Relaxed surfaces of ZnTi4N3 (P63/mmc)

Miller indices refer to the conventional cell with roughly a = 3.0 Å, c = 23.3 Å. A slab's termination, or an adsorbate's site, needn't be the most stable one. Unless it was free, the lattice is the bulk crystal's, which may come from another functional.

A (0001) slab with O added as an adsorbate (N24OTi32Zn8), relaxed in RPBE with the first 32 atoms held:
65
Lattice="6.0534 0 0 -3.0267 5.2424 0 0 0 35.9082" pbc="T T F"
Zn 0 1.747 6.17
Zn 3.027 1.747 6.17
Zn -1.513 4.369 6.17
Zn 1.513 4.369 6.17
Ti 0 0 8.351
Ti 3.027 0 8.351
Ti -1.513 2.621 8.351
Ti 1.513 2.621 8.351
N 1.513 0.874 9.475
N 4.54 0.874 9.475
N 0 3.495 9.475
N 3.027 3.495 9.475
Ti 0 1.747 10.709
Ti 3.027 1.747 10.709
Ti -1.513 4.369 10.709
Ti 1.513 4.369 10.709
N 0 0 11.968
N 3.027 0 11.968
N -1.513 2.621 11.968
N 1.513 2.621 11.968
Ti 1.513 0.874 13.227
Ti 4.54 0.874 13.227
Ti 0 3.495 13.227
Ti 3.027 3.495 13.227
N 0 1.747 14.46
N 3.027 1.747 14.46
N -1.513 4.369 14.46
N 1.513 4.369 14.46
Ti 0 0 15.572
Ti 3.027 0 15.572
Ti -1.513 2.621 15.572
Ti 1.513 2.621 15.572
Zn 1.513 0.874 17.837
Zn 4.54 0.873 17.836
Zn 0.001 3.495 17.836
Zn 3.026 3.495 17.836
Ti 0 0 20.102
Ti 3.027 0 20.102
Ti -1.513 2.621 20.099
Ti 1.513 2.621 20.102
N -0.001 1.748 21.213
N 3.027 1.748 21.213
N -1.513 4.368 21.213
N 1.513 4.369 21.214
Ti 1.513 0.874 22.441
Ti 4.54 0.878 22.446
Ti -0.003 3.493 22.446
Ti 3.03 3.493 22.446
N 0.001 0 23.709
N 3.026 0 23.709
N -1.513 2.621 23.709
N 1.513 2.62 23.709
Ti 0.021 1.735 24.96
Ti 3.005 1.735 24.96
Ti -1.513 4.393 24.96
Ti 1.513 4.369 24.976
N 1.513 0.874 26.204
N 4.54 0.871 26.181
N 0.002 3.496 26.181
N 3.024 3.496 26.181
Ti -1.513 2.621 27.234
Ti 1.513 2.68 27.384
Ti 0.051 5.213 27.384
Ti 2.976 5.213 27.384
O 1.513 4.369 28.457

A (0001) slab with O added as an adsorbate (N24OTi32Zn8), relaxed in RPBE with the first 32 atoms held:
65
Lattice="6.0534 0 0 -3.0267 5.2424 0 0 0 35.9082" pbc="T T F"
Zn 0 1.747 6.17
Zn 3.027 1.747 6.17
Zn -1.513 4.369 6.17
Zn 1.513 4.369 6.17
Ti 0 0 8.351
Ti 3.027 0 8.351
Ti -1.513 2.621 8.351
Ti 1.513 2.621 8.351
N 1.513 0.874 9.475
N 4.54 0.874 9.475
N 0 3.495 9.475
N 3.027 3.495 9.475
Ti 0 1.747 10.709
Ti 3.027 1.747 10.709
Ti -1.513 4.369 10.709
Ti 1.513 4.369 10.709
N 0 0 11.968
N 3.027 0 11.968
N -1.513 2.621 11.968
N 1.513 2.621 11.968
Ti 1.513 0.874 13.227
Ti 4.54 0.874 13.227
Ti 0 3.495 13.227
Ti 3.027 3.495 13.227
N 0 1.747 14.46
N 3.027 1.747 14.46
N -1.513 4.369 14.46
N 1.513 4.369 14.46
Ti 0 0 15.572
Ti 3.027 0 15.572
Ti -1.513 2.621 15.572
Ti 1.513 2.621 15.572
Zn 1.513 0.874 17.839
Zn 4.54 0.875 17.836
Zn -0.001 3.495 17.836
Zn 3.027 3.495 17.836
Ti 3.028 -0.001 20.102
Ti 6.053 -0.001 20.102
Ti -1.513 2.621 20.104
Ti 1.513 2.622 20.102
N 0.002 1.746 21.214
N 3.025 1.746 21.214
N -1.513 4.371 21.214
N 1.513 4.369 21.217
Ti 1.513 0.874 22.445
Ti 4.54 0.869 22.442
Ti 0.004 3.497 22.442
Ti 3.022 3.497 22.442
N -1.513 2.621 23.701
N 1.513 2.63 23.71
N 0.007 5.238 23.71
N 3.019 5.238 23.71
Ti -0.014 1.756 24.955
Ti 3.041 1.756 24.955
Ti -1.513 4.352 24.955
Ti 1.513 4.369 25.032
N 1.513 0.874 26.057
N 4.54 0.871 26.213
N 0.002 3.496 26.213
N 3.024 3.496 26.213
Ti -1.513 2.621 27.262
Ti 0.078 0.045 27.378
Ti 2.949 0.045 27.378
Ti 1.513 2.531 27.378
O 1.513 0.874 28.514
